Relaxed structures: Mo(110) on YVO4(100) (zircon structure)

The metal film is strained to fit the substrate, and the learned potential PET-MAD placed it. DFT then relaxed the substrate's upper half and the film's two nearest planes, with the rest of the film rigid.

The substrate's slab alone (48 O, 12 V and 12 Y atoms), relaxed in r2SCAN+rVV10:
72
Lattice="6.2718 0 0 0 14.2093 0 0 0 28.7675" pbc="T T F"
O 4.305 0.005 5.5
O 3.535 3.553 5.5
O 4.305 7.109 5.5
O 3.535 10.658 5.5
O 2.007 1.301 6.636
O 5.835 2.253 6.631
O 5.833 4.854 6.63
O 2.008 5.805 6.63
O 2.007 8.405 6.636
O 5.835 9.358 6.631
O 5.833 11.959 6.63
O 2.008 12.909 6.63
V 3.151 0.001 6.69
V 4.69 3.554 6.689
V 3.151 7.105 6.69
V 4.69 10.659 6.689
Y 6.233 0.001 6.82
Y 1.607 3.552 6.821
Y 6.233 7.105 6.82
Y 1.607 10.657 6.821
O 3.634 3.553 8.068
O 4.208 7.101 8.069
O 3.634 10.658 8.068
O 4.208 14.206 8.069
O 0.472 -0.001 9.008
O 1.096 3.552 9.008
O 0.472 7.104 9.008
O 1.096 10.657 9.008
V 1.568 0 10.316
Y 4.704 0 10.316
O 2.658 1.311 10.316
O 5.182 2.241 10.316
V 0 3.552 10.316
Y 3.136 3.552 10.316
O 5.182 4.863 10.316
O 2.658 5.794 10.316
V 1.568 7.105 10.316
Y 4.704 7.105 10.316
O 2.658 8.416 10.316
O 5.182 9.346 10.316
V 0 10.657 10.316
Y 3.136 10.657 10.316
O 5.182 11.968 10.316
O 2.658 12.898 10.316
O 0.469 0 11.624
O 1.098 3.552 11.625
O 0.469 7.105 11.624
O 1.098 10.656 11.625
O 3.635 3.554 12.564
O 4.204 7.101 12.563
O 3.635 10.658 12.564
O 4.204 14.205 12.563
Y 6.231 -0.001 13.813
Y 1.605 3.552 13.813
Y 6.231 7.104 13.813
Y 1.605 10.656 13.813
V 3.149 -0.001 13.942
V 4.688 3.553 13.945
V 3.149 7.104 13.942
V 4.688 10.657 13.945
O 2.005 1.3 13.994
O 5.831 2.252 14.004
O 5.83 4.854 14.004
O 2.005 5.805 14.001
O 2.005 8.405 13.994
O 5.831 9.357 14.004
O 5.83 11.958 14.004
O 2.005 12.91 14.001
O 4.303 0.002 15.132
O 3.529 3.551 15.131
O 4.303 7.107 15.132
O 3.529 10.655 15.131

The strained film alone (48 Mo atoms), relaxed in r2SCAN+rVV10:
48
Lattice="6.2718 0 0 0 14.2093 0 0 0 28.7675" pbc="T T F"
Mo 1.824 0.235 17.549
Mo 4.96 0.235 17.549
Mo 0.256 2.603 17.549
Mo 3.392 2.603 17.549
Mo 1.824 4.971 17.549
Mo 4.96 4.971 17.549
Mo 0.256 7.34 17.549
Mo 3.392 7.34 17.549
Mo 1.824 9.708 17.549
Mo 4.96 9.708 17.549
Mo 0.256 12.076 17.549
Mo 3.392 12.076 17.549
Mo 0.256 0.235 19.587
Mo 3.392 0.235 19.587
Mo 1.824 2.603 19.587
Mo 4.96 2.603 19.587
Mo 0.256 4.971 19.587
Mo 3.392 4.971 19.587
Mo 1.824 7.339 19.587
Mo 4.96 7.339 19.587
Mo 0.256 9.708 19.587
Mo 3.392 9.708 19.587
Mo 1.824 12.076 19.587
Mo 4.96 12.076 19.587
Mo 1.825 0.235 21.769
Mo 4.961 0.235 21.769
Mo 0.257 2.603 21.769
Mo 3.393 2.603 21.769
Mo 1.825 4.971 21.769
Mo 4.961 4.971 21.769
Mo 0.257 7.339 21.769
Mo 3.393 7.339 21.769
Mo 1.825 9.708 21.769
Mo 4.961 9.708 21.769
Mo 0.257 12.076 21.769
Mo 3.393 12.076 21.769
Mo 0.257 0.235 23.992
Mo 3.393 0.235 23.992
Mo 1.825 2.603 23.992
Mo 4.961 2.603 23.992
Mo 0.257 4.971 23.992
Mo 3.393 4.971 23.992
Mo 1.825 7.339 23.992
Mo 4.961 7.339 23.992
Mo 0.257 9.708 23.992
Mo 3.393 9.708 23.992
Mo 1.825 12.076 23.992
Mo 4.961 12.076 23.992
